Relaxed structures: Pd4In3Sn2Sb

In Pd4In3Sn2Sb, every Pd atom was replaced by Co or Ni. Each began in the structure of Pd4In3Sn2Sb, and the atoms and the lattice relaxed within its symmetry.

Pd4In3Sn2Sb (P3m1), relaxed in OFR2 (VASP):
{"group": "P3m1", "cell": {"a": 4.252, "c": 13.367}, "sites": [["In", "1b", "1/3", "2/3", 0.4225], ["In", "1b", "1/3", "2/3", 0.7931], ["In", "1c", "2/3", "1/3", 0.92], ["Pd", "1b", "1/3", "2/3", 0.0053], ["Pd", "1b", "1/3", "2/3", 0.21], ["Pd", "1c", "2/3", "1/3", 0.5034], ["Pd", "1c", "2/3", "1/3", 0.7065], ["Sb", "1a", 0, 0, 0.6077], ["Sn", "1a", 0, 0, 0.1027], ["Sn", "1c", "2/3", "1/3", 0.2906]]}

Pd4In3Sn2Sb (P3m1), relaxed in vdW-DF-C09 (SIESTA):
{"group": "P3m1", "cell": {"a": 4.305, "c": 13.353}, "sites": [["In", "1b", "1/3", "2/3", 0.4235], ["In", "1b", "1/3", "2/3", 0.7918], ["In", "1c", "2/3", "1/3", 0.9209], ["Pd", "1b", "1/3", "2/3", 0.0048], ["Pd", "1b", "1/3", "2/3", 0.209], ["Pd", "1c", "2/3", "1/3", 0.5034], ["Pd", "1c", "2/3", "1/3", 0.7064], ["Sb", "1a", 0, 0, 0.6086], ["Sn", "1a", 0, 0, 0.1034], ["Sn", "1c", "2/3", "1/3", 0.2899]]}

Co4In3Sn2Sb (P3m1), relaxed in PBEsol (VASP):
{"group": "P3m1", "cell": {"a": 3.982, "c": 13.159}, "sites": [["Co", "1b", "1/3", "2/3", 0.0179], ["Co", "1b", "1/3", "2/3", 0.2008], ["Co", "1c", "2/3", "1/3", 0.5133], ["Co", "1c", "2/3", "1/3", 0.6942], ["In", "1b", "1/3", "2/3", 0.4221], ["In", "1b", "1/3", "2/3", 0.792], ["In", "1c", "2/3", "1/3", 0.9225], ["Sb", "1a", 0, 0, 0.6061], ["Sn", "1a", 0, 0, 0.1048], ["Sn", "1c", "2/3", "1/3", 0.2879]]}

Co4In3Sn2Sb (P3m1), relaxed in OFR2 (VASP):
{"group": "P3m1", "cell": {"a": 3.993, "c": 13.105}, "sites": [["Co", "1b", "1/3", "2/3", 0.0185], ["Co", "1b", "1/3", "2/3", 0.2004], ["Co", "1c", "2/3", "1/3", 0.5131], ["Co", "1c", "2/3", "1/3", 0.6944], ["In", "1b", "1/3", "2/3", 0.4217], ["In", "1b", "1/3", "2/3", 0.7926], ["In", "1c", "2/3", "1/3", 0.9221], ["Sb", "1a", 0, 0, 0.6063], ["Sn", "1a", 0, 0, 0.1043], ["Sn", "1c", "2/3", "1/3", 0.2883]]}

Co4In3Sn2Sb (P3m1), relaxed in vdW-DF-C09 (SIESTA):
{"group": "P3m1", "cell": {"a": 4.021, "c": 13.147}, "sites": [["Co", "1b", "1/3", "2/3", 0.0178], ["Co", "1b", "1/3", "2/3", 0.2001], ["Co", "1c", "2/3", "1/3", 0.5137], ["Co", "1c", "2/3", "1/3", 0.6944], ["In", "1b", "1/3", "2/3", 0.4227], ["In", "1b", "1/3", "2/3", 0.7922], ["In", "1c", "2/3", "1/3", 0.9224], ["Sb", "1a", 0, 0, 0.6063], ["Sn", "1a", 0, 0, 0.1042], ["Sn", "1c", "2/3", "1/3", 0.2879]]}

Ni4In3Sn2Sb (P3m1), relaxed in PBEsol (VASP):
{"group": "P3m1", "cell": {"a": 4.079, "c": 12.713}, "sites": [["In", "1b", "1/3", "2/3", 0.425], ["In", "1b", "1/3", "2/3", 0.7902], ["In", "1c", "2/3", "1/3", 0.9243], ["Ni", "1b", "1/3", "2/3", 0.0114], ["Ni", "1b", "1/3", "2/3", 0.2053], ["Ni", "1c", "2/3", "1/3", 0.5089], ["Ni", "1c", "2/3", "1/3", 0.6998], ["Sb", "1a", 0, 0, 0.6074], ["Sn", "1a", 0, 0, 0.1035], ["Sn", "1c", "2/3", "1/3", 0.2859]]}

Ni4In3Sn2Sb (P3m1), relaxed in OFR2 (VASP):
{"group": "P3m1", "cell": {"a": 4.085, "c": 12.696}, "sites": [["In", "1b", "1/3", "2/3", 0.4248], ["In", "1b", "1/3", "2/3", 0.7903], ["In", "1c", "2/3", "1/3", 0.9241], ["Ni", "1b", "1/3", "2/3", 0.0114], ["Ni", "1b", "1/3", "2/3", 0.2056], ["Ni", "1c", "2/3", "1/3", 0.5086], ["Ni", "1c", "2/3", "1/3", 0.6999], ["Sb", "1a", 0, 0, 0.6073], ["Sn", "1a", 0, 0, 0.1035], ["Sn", "1c", "2/3", "1/3", 0.2862]]}

Ni4In3Sn2Sb (P3m1), relaxed in vdW-DF-C09 (SIESTA):
{"group": "P3m1", "cell": {"a": 4.107, "c": 12.744}, "sites": [["In", "1b", "1/3", "2/3", 0.4252], ["In", "1b", "1/3", "2/3", 0.7904], ["In", "1c", "2/3", "1/3", 0.9241], ["Ni", "1b", "1/3", "2/3", 0.0113], ["Ni", "1b", "1/3", "2/3", 0.205], ["Ni", "1c", "2/3", "1/3", 0.5089], ["Ni", "1c", "2/3", "1/3", 0.7001], ["Sb", "1a", 0, 0, 0.6075], ["Sn", "1a", 0, 0, 0.1033], ["Sn", "1c", "2/3", "1/3", 0.286]]}

Ni4In3Sn2Sb (P3m1), held on the lattice of Pd4In3Sn2Sb, relaxed in r2SCAN (VASP):
{"group": "P3m1", "cell": {"a": 4.284, "c": 13.447}, "sites": [["In", "1b", "1/3", "2/3", 0.4252], ["In", "1b", "1/3", "2/3", 0.788], ["In", "1c", "2/3", "1/3", 0.9277], ["Ni", "1b", "1/3", "2/3", 0.0148], ["Ni", "1b", "1/3", "2/3", 0.2045], ["Ni", "1c", "2/3", "1/3", 0.5102], ["Ni", "1c", "2/3", "1/3", 0.6958], ["Sb", "1a", 0, 0, 0.6079], ["Sn", "1a", 0, 0, 0.104], ["Sn", "1c", "2/3", "1/3", 0.2837]]}

Ni4In3Sn2Sb (P3m1), held on the lattice of Pd4In3Sn2Sb, relaxed in PBEsol (VASP):
{"group": "P3m1", "cell": {"a": 4.25, "c": 13.362}, "sites": [["In", "1b", "1/3", "2/3", 0.4258], ["In", "1b", "1/3", "2/3", 0.7878], ["In", "1c", "2/3", "1/3", 0.9277], ["Ni", "1b", "1/3", "2/3", 0.0147], ["Ni", "1b", "1/3", "2/3", 0.2042], ["Ni", "1c", "2/3", "1/3", 0.5106], ["Ni", "1c", "2/3", "1/3", 0.6961], ["Sb", "1a", 0, 0, 0.6077], ["Sn", "1a", 0, 0, 0.104], ["Sn", "1c", "2/3", "1/3", 0.2832]]}

Ni4In3Sn2Sb (P3m1), held on the lattice of Pd4In3Sn2Sb, relaxed in OFR2 (VASP):
{"group": "P3m1", "cell": {"a": 4.253, "c": 13.365}, "sites": [["In", "1b", "1/3", "2/3", 0.4253], ["In", "1b", "1/3", "2/3", 0.7884], ["In", "1c", "2/3", "1/3", 0.9271], ["Ni", "1b", "1/3", "2/3", 0.0146], ["Ni", "1b", "1/3", "2/3", 0.2041], ["Ni", "1c", "2/3", "1/3", 0.5105], ["Ni", "1c", "2/3", "1/3", 0.6968], ["Sb", "1a", 0, 0, 0.6078], ["Sn", "1a", 0, 0, 0.1035], ["Sn", "1c", "2/3", "1/3", 0.2836]]}

Ni4In3Sn2Sb (P3m1), held on the lattice of Pd4In3Sn2Sb, relaxed in vdW-DF-C09 (SIESTA):
{"group": "P3m1", "cell": {"a": 4.306, "c": 13.348}, "sites": [["In", "1b", "1/3", "2/3", 0.4262], ["In", "1b", "1/3", "2/3", 0.7884], ["In", "1c", "2/3", "1/3", 0.9267], ["Ni", "1b", "1/3", "2/3", 0.0138], ["Ni", "1b", "1/3", "2/3", 0.2035], ["Ni", "1c", "2/3", "1/3", 0.5102], ["Ni", "1c", "2/3", "1/3", 0.6968], ["Sb", "1a", 0, 0, 0.6086], ["Sn", "1a", 0, 0, 0.1037], ["Sn", "1c", "2/3", "1/3", 0.2838]]}
